Relaxed structures from a DFT study of an adatom of Ti on free-standing monolayer 2H-MoTe2

They can include metastable forms and reference structures, such as a clean host or a free molecule. Learned potentials proposed many of the starting structures, and made any amorphous part.

A slab (Mo36Te72Ti, net moment 4 μB), relaxed in r2SCAN+rVV10:
109
Lattice="21.2375 0 0 -10.6187 18.3922 0 0 0 20" pbc="T T F"
Te 3.533 2.044 7.407
Te 7.069 2.041 7.394
Te 10.618 2.041 7.374
Te 14.166 2.041 7.392
Te 17.701 2.045 7.403
Te -0.001 2.058 7.449
Te -1.774 5.112 7.396
Te 1.774 5.11 7.399
Te 5.307 5.101 7.383
Te 8.847 5.102 7.371
Te 12.388 5.103 7.371
Te 15.928 5.103 7.381
Te -3.54 8.179 7.368
Te 0 8.174 7.375
Te 3.538 8.178 7.369
Te 7.077 8.168 7.368
Te 10.618 8.167 7.363
Te 14.159 8.168 7.367
Te -5.306 11.238 7.364
Te -1.77 11.244 7.37
Te 1.769 11.244 7.371
Te 5.306 11.238 7.365
Te 8.846 11.234 7.379
Te 12.39 11.234 7.378
Te -7.079 14.299 7.381
Te -3.548 14.313 7.386
Te 0 14.31 7.372
Te 3.548 14.312 7.386
Te 7.079 14.3 7.382
Te 10.618 14.283 7.369
Te -5.324 17.378 7.399
Te -1.772 17.372 7.378
Te 1.771 17.372 7.377
Te 5.324 17.378 7.399
Te -8.883 17.375 7.493
Te 8.885 17.378 7.494
Mo 3.578 0.032 9.222
Mo 10.618 0 9.171
Mo 17.659 0.036 9.22
Mo 1.802 3.093 9.217
Mo 5.302 3.07 9.195
Mo 8.853 3.065 9.172
Mo 12.383 3.065 9.171
Mo 15.933 3.07 9.192
Mo 19.43 3.094 9.213
Mo -3.551 6.15 9.173
Mo -0.001 6.144 9.187
Mo 3.55 6.149 9.175
Mo 7.081 6.128 9.168
Mo 10.618 6.128 9.162
Mo 14.155 6.129 9.166
Mo -5.309 9.198 9.161
Mo -1.77 9.201 9.165
Mo 1.769 9.201 9.166
Mo 5.308 9.198 9.162
Mo 8.849 9.182 9.161
Mo 12.386 9.182 9.161
Mo -7.063 12.25 9.169
Mo -3.542 12.257 9.166
Mo -0.001 12.266 9.165
Mo 3.541 12.257 9.167
Mo 7.063 12.251 9.17
Mo 10.619 12.254 9.176
Mo 8.864 15.228 9.196
Mo 12.374 15.225 9.194
Mo -5.319 15.329 9.189
Mo -1.766 15.328 9.172
Mo 1.765 15.329 9.172
Mo 5.319 15.329 9.189
Mo -3.534 18.383 9.183
Mo 3.533 18.383 9.182
Mo 0.003 0.089 9.294
Te 7.09 2.044 10.971
Te 10.618 2.042 10.967
Te 14.146 2.045 10.97
Te 3.56 2.063 11.02
Te 17.675 2.065 11.019
Te 5.318 5.124 10.973
Te 8.852 5.11 10.962
Te 12.384 5.11 10.96
Te 15.918 5.125 10.971
Te -1.792 5.162 10.983
Te 1.789 5.162 10.985
Te -3.544 8.192 10.963
Te -0.001 8.195 10.968
Te 3.543 8.192 10.965
Te 7.079 8.173 10.957
Te 10.618 8.168 10.958
Te 14.158 8.173 10.956
Te -5.302 11.229 10.965
Te -1.769 11.244 10.96
Te 1.767 11.244 10.96
Te 5.302 11.23 10.965
Te 8.842 11.219 10.956
Te 12.395 11.219 10.956
Te 10.619 14.247 11.012
Te -7.061 14.265 10.987
Te -3.534 14.299 10.964
Te 0 14.303 10.966
Te 3.534 14.299 10.964
Te 7.062 14.266 10.987
Te -8.79 17.299 10.985
Te 8.791 17.304 10.987
Te -5.278 17.364 10.996
Te -1.76 17.366 10.972
Te 1.76 17.367 10.971
Te 5.279 17.365 10.994
Te -0.004 2.223 11.073
Ti 0.008 0.027 12.637

A slab (Mo36Te72Ti, net moment 4 μB), relaxed in rev-vdW-DF2:
109
Lattice="21.2289 0 0 -10.6145 18.3848 0 0 0 20" pbc="T T F"
Te 3.534 2.04 7.416
Te 7.069 2.045 7.411
Te 10.612 2.043 7.398
Te 14.154 2.044 7.406
Te 17.681 2.045 7.401
Te -1.774 5.113 7.403
Te 1.774 5.107 7.411
Te 5.305 5.1 7.41
Te 8.843 5.106 7.397
Te 12.381 5.106 7.394
Te 15.921 5.105 7.402
Te -3.538 8.176 7.39
Te 0.002 8.167 7.405
Te 3.539 8.173 7.398
Te 7.075 8.169 7.398
Te 10.613 8.17 7.394
Te 14.151 8.171 7.394
Te -5.303 11.234 7.39
Te -1.766 11.237 7.396
Te 1.772 11.238 7.398
Te 5.308 11.237 7.397
Te 8.847 11.236 7.406
Te 12.381 11.236 7.402
Te -7.073 14.292 7.403
Te -3.541 14.304 7.406
Te 0.003 14.301 7.398
Te 3.547 14.305 7.409
Te 7.083 14.302 7.412
Te 10.611 14.29 7.4
Te -5.306 17.368 7.411
Te -1.767 17.364 7.398
Te 1.771 17.364 7.398
Te 5.314 17.369 7.412
Te -0.006 2.042 7.472
Te -8.85 17.359 7.472
Te 8.866 17.376 7.484
Mo 3.572 0.013 9.245
Mo 10.616 0 9.208
Mo 17.661 0.033 9.237
Mo 1.797 3.087 9.245
Mo 5.299 3.06 9.228
Mo 8.847 3.067 9.21
Mo 12.378 3.068 9.208
Mo 15.924 3.066 9.22
Mo 19.405 3.089 9.225
Mo -3.543 6.145 9.208
Mo 0.001 6.125 9.22
Mo 3.542 6.141 9.216
Mo 7.079 6.129 9.21
Mo 10.614 6.128 9.205
Mo 14.148 6.129 9.205
Mo -5.306 9.194 9.202
Mo -1.772 9.196 9.206
Mo 1.772 9.196 9.209
Mo 5.308 9.194 9.208
Mo 8.846 9.187 9.207
Mo 12.382 9.188 9.204
Mo -7.065 12.245 9.208
Mo -3.538 12.253 9.206
Mo 0.002 12.258 9.207
Mo 3.54 12.255 9.21
Mo 7.07 12.251 9.214
Mo 10.616 12.258 9.22
Mo -5.31 15.324 9.221
Mo -1.764 15.322 9.21
Mo 1.768 15.323 9.211
Mo 5.315 15.325 9.226
Mo 8.858 15.278 9.237
Mo 12.377 15.261 9.225
Mo -3.526 18.382 9.217
Mo 3.53 18.383 9.214
Mo 0.022 0.014 9.285
Te 7.085 2.044 11.025
Te 10.614 2.043 11.018
Te 14.143 2.047 11.021
Te -1.79 5.141 11.031
Te 1.784 5.144 11.04
Te 5.312 5.114 11.026
Te 8.848 5.109 11.019
Te 12.381 5.109 11.017
Te 15.915 5.118 11.019
Te -3.542 8.182 11.019
Te -0.002 8.18 11.018
Te 3.542 8.184 11.024
Te 7.077 8.171 11.018
Te 10.615 8.169 11.017
Te 14.152 8.171 11.012
Te -5.3 11.226 11.019
Te -1.767 11.237 11.017
Te 1.768 11.238 11.02
Te 5.303 11.231 11.023
Te 8.844 11.225 11.02
Te 12.389 11.224 11.018
Te -7.058 14.264 11.031
Te -3.532 14.294 11.018
Te 0.002 14.298 11.02
Te 3.535 14.298 11.022
Te 7.066 14.275 11.037
Te -5.268 17.359 11.041
Te -1.756 17.361 11.024
Te 1.763 17.363 11.024
Te 5.281 17.367 11.038
Te 3.543 2.046 11.061
Te 17.672 2.057 11.057
Te -0.013 2.159 11.056
Te 10.617 14.276 11.057
Te -8.754 17.295 11.055
Te 8.76 17.314 11.103
Ti 0.055 0.034 12.61

A slab (Mo36Te72Ti, charge -1, net moment 5 μB), relaxed in rev-vdW-DF2:
109
Lattice="21.2289 0 0 -10.6145 18.3848 0 0 0 20" pbc="T T F"
Te 3.54 2.041 7.395
Te 7.071 2.041 7.397
Te 10.617 2.04 7.385
Te 14.162 2.041 7.397
Te 17.692 2.042 7.395
Te -1.766 5.101 7.406
Te 1.769 5.1 7.406
Te 5.304 5.099 7.397
Te 8.846 5.105 7.383
Te 12.387 5.105 7.383
Te 15.928 5.1 7.397
Te -3.534 8.172 7.386
Te 0.002 8.165 7.395
Te 3.537 8.172 7.386
Te 7.076 8.171 7.385
Te 10.616 8.172 7.382
Te 14.156 8.171 7.385
Te -5.303 11.236 7.385
Te -1.766 11.235 7.388
Te 1.77 11.234 7.388
Te 5.306 11.235 7.386
Te 8.85 11.241 7.397
Te 12.382 11.242 7.397
Te -7.079 14.304 7.406
Te -3.541 14.301 7.395
Te 0.002 14.297 7.387
Te 3.544 14.3 7.396
Te 7.082 14.302 7.406
Te 10.615 14.297 7.392
Te -5.31 17.364 7.403
Te -1.767 17.359 7.386
Te 1.771 17.359 7.386
Te 5.315 17.364 7.405
Te 0.002 2.017 7.488
Te -8.867 17.375 7.49
Te 8.868 17.374 7.488
Mo 3.583 0.036 9.229
Mo 17.651 0.037 9.23
Mo 1.825 3.079 9.23
Mo 5.301 3.059 9.212
Mo 8.851 3.065 9.194
Mo 12.382 3.066 9.194
Mo 15.931 3.059 9.212
Mo 19.407 3.08 9.23
Mo -3.538 6.142 9.202
Mo 0.002 6.132 9.217
Mo 3.542 6.142 9.202
Mo 7.082 6.129 9.194
Mo 10.616 6.128 9.191
Mo 14.151 6.129 9.194
Mo -5.303 9.194 9.194
Mo -1.767 9.195 9.199
Mo 1.77 9.195 9.199
Mo 5.307 9.193 9.194
Mo 8.848 9.187 9.194
Mo 12.384 9.187 9.194
Mo -7.062 12.248 9.201
Mo 7.066 12.246 9.202
Mo -3.534 12.253 9.198
Mo 0.002 12.256 9.197
Mo 3.537 12.253 9.199
Mo 10.616 12.266 9.212
Mo -5.3 15.32 9.216
Mo -1.763 15.317 9.198
Mo 1.767 15.317 9.199
Mo 5.304 15.317 9.216
Mo 8.861 15.263 9.23
Mo 12.369 15.263 9.23
Mo -3.524 18.378 9.201
Mo 0.002 18.382 9.194
Mo 3.526 18.378 9.202
Mo -0.001 0.001 9.319
Te 7.087 2.043 11.008
Te 10.617 2.041 11.002
Te 14.146 2.043 11.008
Te -1.784 5.136 11.026
Te 1.787 5.136 11.026
Te 5.314 5.112 11.008
Te 8.849 5.107 11.002
Te 12.383 5.107 11.002
Te 15.918 5.113 11.008
Te -3.539 8.181 11.01
Te 0.002 8.181 11.014
Te 3.542 8.18 11.01
Te 7.078 8.17 11.002
Te 10.616 8.168 11.003
Te 14.155 8.171 11.002
Te -5.298 11.228 11.01
Te -1.765 11.236 11.009
Te 1.768 11.235 11.009
Te 5.301 11.227 11.01
Te 8.844 11.226 11.008
Te 12.389 11.227 11.007
Te -7.057 14.271 11.025
Te -3.526 14.293 11.013
Te 0.002 14.296 11.009
Te 3.53 14.292 11.014
Te 7.06 14.269 11.026
Te -5.271 17.362 11.027
Te -1.757 17.359 11.009
Te 1.761 17.359 11.01
Te 5.275 17.361 11.026
Te 3.557 2.05 11.063
Te 17.676 2.051 11.064
Te 0.002 2.169 11.101
Te 10.615 14.278 11.065
Te -8.736 17.299 11.097
Te 8.737 17.298 11.101
Ti -10.613 18.382 12.618
